Relaxed point defects in CuAlZnBeTe4 (I-4)

Each is one defect in a periodic cell, named by the atoms that it adds and removes. Nearby atoms may have rearranged, and its site needn't be the most stable one. Unless it was free, the lattice is the bulk crystal's, which may come from another functional.

One interstitial H atom (Al6Be6Cu6HTe24Zn6, charge +1), loosely relaxed in r2SCAN:
49
Lattice="2.9848 -8.9544 -5.9294 2.9848 8.9544 -5.9294 8.9544 -2.9848 5.9294" pbc="T T T"
Zn 6.004 -2.989 -8.896
Zn 5.822 3.083 -8.802
Te 4.391 -4.517 -7.447
Te 7.587 -1.435 -7.449
Te 4.372 1.42 -7.425
Al 6.067 -5.889 -5.988
Cu 3.017 -2.967 -5.93
Cu 8.978 -2.972 -5.925
Al 6.007 0.003 -5.919
Al 11.945 -0.003 -5.917
Cu 2.995 2.989 -5.917
Al 6.007 5.948 -5.906
Te 7.451 -4.354 -4.394
Te 13.395 -4.382 -4.396
Te 4.553 -1.588 -4.411
Te 10.521 -1.596 -4.406
Te 7.442 1.597 -4.409
Te 4.552 4.365 -4.41
Te 4.646 -7.475 -4.349
Zn 8.991 -5.968 -2.959
Be 5.989 -2.973 -2.972
Be 11.947 -2.984 -2.967
Zn 3.03 0.037 -2.983
Zn 8.979 -0.004 -2.963
Be 6.007 2.986 -2.97
Be 11.89 2.985 -2.994
Be 6.047 -8.99 -2.923
Zn 8.971 5.972 -2.938
Te 1.441 -1.575 -1.552
Te 10.576 -10.368 -1.511
Te 7.391 -7.504 -1.504
Te 4.604 -4.438 -1.531
Te 10.572 -4.42 -1.517
Te 7.377 -1.545 -1.518
Te 4.626 1.545 -1.513
Te 10.57 1.546 -1.517
Te 7.374 4.432 -1.508
Cu 11.904 5.895 -0.062
Cu 5.987 -5.969 0.003
Al 8.973 -2.979 -0.007
Cu 6.014 0.001 0.01
Al 8.973 2.983 -0.011
H 1.46 0.255 0.271
Te 10.385 -7.313 1.494
Te 7.51 -4.555 1.508
Te 4.459 -1.387 1.513
Te 10.41 -1.388 1.521
Te 7.546 1.399 1.521
Be 8.987 0.008 2.955

One interstitial H atom (Al6Be6Cu6HTe24Zn6, charge -1), loosely relaxed in r2SCAN:
49
Lattice="2.9848 -8.9544 -5.9294 2.9848 8.9544 -5.9294 8.9544 -2.9848 5.9294" pbc="T T T"
Be 8.421 -0.704 -9.585
Zn 5.948 -3.047 -8.822
Te 4.356 -4.553 -7.382
Te 7.558 -1.499 -7.42
Te 4.42 1.465 -7.438
Al 5.997 -5.971 -5.885
Cu 2.999 -2.955 -5.885
Cu 8.98 -3.003 -5.873
Al 6.009 0.014 -5.931
Cu 3.008 2.999 -5.926
Al 5.767 6.288 -5.617
H 4.77 7.335 -4.539
Te 4.496 -7.532 -4.428
Te 7.415 -4.368 -4.351
Te 13.427 -4.354 -4.391
Te 4.571 -1.567 -4.393
Te 10.549 -1.565 -4.418
Te 7.452 1.617 -4.415
Te 4.53 4.332 -4.346
Be 11.98 -2.957 -2.963
Zn 3.018 0.031 -2.966
Zn 8.998 0.013 -2.977
Zn 3.082 -5.889 -2.869
Be 5.939 -2.996 -2.89
Be 6.005 2.967 -2.945
Zn 9.029 5.954 -2.899
Zn 8.935 -5.972 -2.844
Te 10.515 -10.301 -1.501
Te 7.332 -7.478 -1.484
Te 10.592 -4.387 -1.499
Te 7.416 -1.531 -1.519
Te 1.361 -1.444 -1.55
Te 4.612 1.555 -1.484
Te 10.581 1.578 -1.51
Te 7.387 4.428 -1.494
Te 4.484 -4.266 -1.378
Cu 11.879 -11.847 -0.041
Al 8.934 -8.818 0.002
Cu 5.98 -5.872 -0.024
Al 8.99 -2.961 0.021
Cu 6.108 0.076 -0.016
Al 9.001 3.015 0.027
Te 7.556 -4.557 1.535
Te 4.662 -1.352 1.541
Te 10.414 -1.351 1.535
Te 10.438 -7.341 1.571
Te 7.565 1.462 1.563
Be 9 -5.938 2.97
Be 8.959 0.017 2.983

One interstitial H atom (Al12Be12Cu12HTe48Zn12, atomic moments summing to 0.7 μB), relaxed in r2SCAN:
97
Lattice="-8.9544 -8.9544 -5.9294 8.9544 -8.9544 -5.9294 5.9696 -5.9696 11.8587" pbc="T T T"
Te 1.565 -16.489 -10.022
Zn -0.083 -14.858 -8.757
Te 1.584 -19.386 -7.393
Te -4.371 -13.376 -7.443
Te 1.604 -13.345 -7.415
Al 0.003 -17.905 -5.903
Cu 3.006 -14.893 -5.906
Al -5.957 -11.946 -5.91
Al -0.003 -11.917 -5.91
Al 6.018 -11.9 -5.942
Cu -2.986 -8.956 -5.915
Cu 2.996 -8.967 -5.936
Te 7.516 -10.233 -4.532
Te 4.522 -19.492 -4.446
Te 1.45 -16.297 -4.406
Te -1.439 -13.531 -4.406
Te 4.569 -13.493 -4.413
Te -4.535 -10.337 -4.391
Te 1.435 -10.326 -4.399
Te -1.449 -7.558 -4.402
Te 4.532 -7.566 -4.414
Zn 2.995 -17.906 -2.965
Be -0.004 -14.924 -2.958
Be 5.984 -14.907 -2.966
Zn -2.987 -11.945 -2.954
Zn 2.981 -11.933 -2.96
Zn 8.941 -11.891 -3.006
Be 6.012 -8.958 -3.005
Be -0.004 -8.94 -2.956
Zn 2.982 -5.964 -2.964
Zn -3.05 -5.925 -3.027
Be -5.92 -9.015 -2.832
Te 4.536 -22.295 -1.563
Te -1.398 -16.366 -1.518
Te 4.59 -16.352 -1.525
Te 1.386 -13.483 -1.515
Te 7.369 -13.46 -1.532
Te -1.383 -10.392 -1.512
Te 4.606 -10.39 -1.539
Te -4.553 -7.499 -1.479
Te 1.394 -7.511 -1.51
Te 7.317 -7.528 -1.467
Te -1.404 -4.441 -1.539
Cu 5.963 -17.898 0.001
Al 2.993 -14.921 -0.009
Al 8.952 -14.923 -0.013
Cu -0.01 -11.949 0.006
Cu 5.971 -11.937 0.002
Al 2.997 -8.962 -0.01
Al -2.956 -8.94 0.013
Cu -0.003 -5.959 -0.004
Cu 5.942 -5.962 0.032
Te 4.427 -19.292 1.523
Te 1.559 -16.538 1.484
Te 7.516 -16.515 1.51
Te -1.56 -13.333 1.523
Te 4.426 -13.329 1.517
Te 10.383 -13.347 1.53
Te 1.553 -10.564 1.509
Te 7.516 -10.556 1.528
Te -1.525 -7.353 1.534
Te 4.408 -7.365 1.53
Te 1.54 -4.575 1.521
Be 8.97 -17.95 2.913
Zn 0.031 -14.928 2.93
Be -3.009 -11.898 2.934
Be 2.985 -17.903 2.967
Zn 11.916 -14.963 2.959
Zn 5.974 -14.93 2.964
Be 8.951 -11.95 2.974
Be 2.986 -11.944 2.972
Zn 0.018 -8.966 2.972
Zn 5.957 -8.967 2.969
Be 2.968 -5.977 2.974
Te 4.37 -16.465 4.419
Te 10.334 -16.501 4.402
Te 1.607 -13.411 4.402
Te 7.567 -13.386 4.42
Te -1.635 -10.485 4.39
Te 4.367 -10.508 4.423
Te 10.343 -10.499 4.407
Te 1.603 -7.418 4.428
Te 4.366 -4.542 4.414
H -1.506 -13.516 5.045
Cu -2.593 -14.551 5.739
Al -0.232 -12.181 5.827
Al 5.963 -11.951 5.932
Al 11.926 -11.926 5.942
Cu 8.945 -8.964 5.918
Al 5.961 -5.98 5.937
Cu 2.941 -9.008 5.957
Cu 2.983 -3.026 5.951
Te 1.325 -10.438 7.34
Te 7.404 -10.347 7.439
Te 4.514 -7.589 7.439
Be 5.952 -8.973 8.888
Te 7.399 -7.553 10.306
